Relaxed structures from a DFT study of Au on Si's site in SiC (P63mc)

They can include metastable forms and reference structures, such as a clean host or a free molecule. Learned potentials proposed many of the starting structures, and made any amorphous part.

A periodic cell (AuC48Si47, charge -2, net moment 1 μB), relaxed in DD-RSH-CAM:
96
Lattice="0 0 10.0772 9.2335 5.3309 0 0 10.6619 0" pbc="T T T"
Si 1.561 2.68 0.005
Si 4.622 2.675 0.003
Si 0.003 5.323 0
Si 3.089 5.332 0.003
Si 1.536 7.995 0
Si 4.62 8.005 0.002
Si 3.071 10.669 0.001
Si 6.152 10.66 -0.001
Si 7.703 13.324 0.003
C 1.768 2.804 1.793
C 7.488 8.083 1.778
C 9.2 15.766 1.785
C 0.005 5.329 1.885
C 6.146 5.324 1.881
C 3.095 5.373 1.889
C 1.543 7.983 1.888
C 4.589 8.006 1.888
C 3.076 10.668 1.885
C 6.144 10.671 1.888
C 4.657 13.322 1.888
C 7.685 13.296 1.889
Au 0.018 1.785 2.503
Si 3.086 1.804 2.506
Si 1.567 4.44 2.506
Si 4.611 4.44 2.505
Si 3.077 7.119 2.511
Si 6.145 7.108 2.506
Si 1.522 9.776 2.508
Si 4.609 9.776 2.51
Si 7.692 9.76 2.507
Si 6.162 12.43 2.511
Si 9.231 12.433 2.51
Si 7.689 15.089 2.508
C 3.081 1.782 4.411
C 1.545 4.444 4.412
C 4.615 4.441 4.405
C 0.002 7.108 4.409
C 3.08 7.112 4.407
C 6.156 7.109 4.407
C 1.534 9.775 4.41
C 4.618 9.775 4.409
C 7.695 9.767 4.408
C 6.159 12.438 4.407
C 7.695 15.101 4.409
C 0.005 1.777 4.674
Si 0.004 5.324 5.023
Si 3.077 5.332 5.028
Si 6.16 5.333 5.021
Si 1.542 8.001 5.026
Si 4.621 7.997 5.027
Si 3.074 10.669 5.023
Si 6.162 10.661 5.026
Si 4.617 13.325 5.028
Si 7.696 13.329 5.028
Si 1.531 2.66 5.06
Si 9.231 5.347 5.06
Si 7.71 7.984 5.059
C 0.003 5.329 6.917
C 3.086 5.34 6.915
C 6.159 5.332 6.914
C 1.546 7.991 6.915
C 4.613 8 6.915
C 3.077 10.665 6.918
C 6.154 10.669 6.915
C 4.629 13.329 6.916
C 7.696 13.321 6.916
C 1.572 2.684 6.956
C 7.67 8.013 6.954
C 0.004 10.63 6.955
Si 1.539 0.895 7.563
Si 0.006 3.55 7.561
Si 3.102 3.568 7.56
Si 1.544 6.216 7.552
Si 4.623 6.225 7.551
Si 7.701 6.221 7.553
Si 0.005 8.865 7.56
Si 3.077 8.889 7.553
Si 6.143 8.897 7.558
Si 7.697 11.547 7.552
Si 4.616 11.555 7.553
Si 6.164 14.217 7.552
C 0.006 3.561 9.447
C 3.113 3.574 9.422
C 1.547 6.217 9.449
C 4.623 6.23 9.446
C 7.689 6.215 9.436
C 0.005 8.857 9.427
C 3.077 8.886 9.449
C 6.135 8.902 9.425
C 7.694 11.548 9.448
C 1.546 11.553 9.45
C 4.619 11.558 9.449
C 6.168 14.216 9.446
Si 6.162 5.334 10.074
Si 7.687 7.997 10.054
Si 9.23 15.985 10.06

A periodic cell (AuC48Si47, charge -3), relaxed in DD-RSH-CAM:
96
Lattice="0 0 10.0772 9.2335 5.3309 0 0 10.6619 0" pbc="T T T"
Si 1.553 2.683 0.021
Si 4.619 2.685 0.016
Si 3.089 5.336 0.017
Si 6.166 5.346 0.011
Si 1.532 7.996 0.017
Si 4.616 8.016 0.018
Si 7.682 8.013 0.019
Si 0.001 10.655 0.021
Si 3.067 10.676 0.011
Si 6.144 10.667 0.017
Si 9.232 10.657 0.011
Si 7.703 13.329 0.017
C 1.771 2.807 1.798
C 7.465 8.135 1.794
C 0 10.404 1.797
C 6.157 5.341 1.891
C 3.096 5.371 1.901
C 1.552 7.966 1.902
C 4.58 8.012 1.902
C 3.073 10.671 1.892
C 6.128 10.701 1.902
C 9.23 10.665 1.891
C 4.654 13.338 1.9
C 7.682 13.301 1.901
Au -0.001 1.786 2.504
Si 3.072 1.807 2.509
Si 1.552 4.434 2.508
Si 4.618 4.453 2.509
Si 3.076 7.117 2.515
Si 6.162 7.137 2.507
Si 1.516 9.773 2.509
Si 4.605 9.787 2.512
Si 7.675 9.764 2.507
Si 6.154 12.447 2.515
Si 9.231 12.436 2.512
Si 7.715 15.108 2.508
C 3.08 1.791 4.418
C 1.544 4.45 4.417
C 7.699 4.444 4.417
C 4.62 4.453 4.414
C 0 7.11 4.416
C 3.079 7.116 4.416
C 6.152 7.122 4.416
C 1.534 9.774 4.418
C 4.611 9.785 4.417
C 7.685 9.781 4.416
C 6.156 12.447 4.416
C -0.001 1.785 4.685
Si 4.615 2.674 5.032
Si 3.076 5.337 5.032
Si 6.169 5.346 5.025
Si 1.539 8.005 5.032
Si 4.619 8.005 5.032
Si 3.065 10.677 5.027
Si 6.156 10.67 5.032
Si 9.232 10.655 5.026
Si 7.696 13.336 5.032
Si 0.001 0.029 5.062
Si 1.521 2.664 5.061
Si 7.713 7.995 5.059
C 4.628 2.678 6.921
C 3.086 5.347 6.922
C 6.16 5.341 6.922
C 1.542 7.992 6.922
C 4.606 8.007 6.922
C 3.073 10.671 6.924
C 6.145 10.679 6.923
C 9.232 10.666 6.924
C 7.693 13.325 6.922
C 1.571 2.692 6.963
C 7.662 8.023 6.962
C 0.001 10.631 6.964
Si 1.534 0.901 7.572
Si 0.001 3.554 7.569
Si 3.099 3.574 7.57
Si 6.165 3.565 7.563
Si 1.541 6.218 7.562
Si 4.625 6.232 7.562
Si 7.703 6.232 7.57
Si 0.002 8.868 7.572
Si 3.071 8.894 7.563
Si 6.136 8.905 7.569
Si 4.61 11.565 7.561
Si 7.692 11.552 7.562
C 3.11 3.581 9.431
C 0.003 8.858 9.433
C 6.126 8.913 9.43
C 1.543 0.896 9.455
C 0.001 3.566 9.452
C 6.168 3.562 9.457
C 1.546 6.219 9.457
C 4.622 6.238 9.456
C 7.694 6.226 9.453
C 3.07 8.892 9.457
C 4.614 11.569 9.456
C 7.689 11.551 9.456
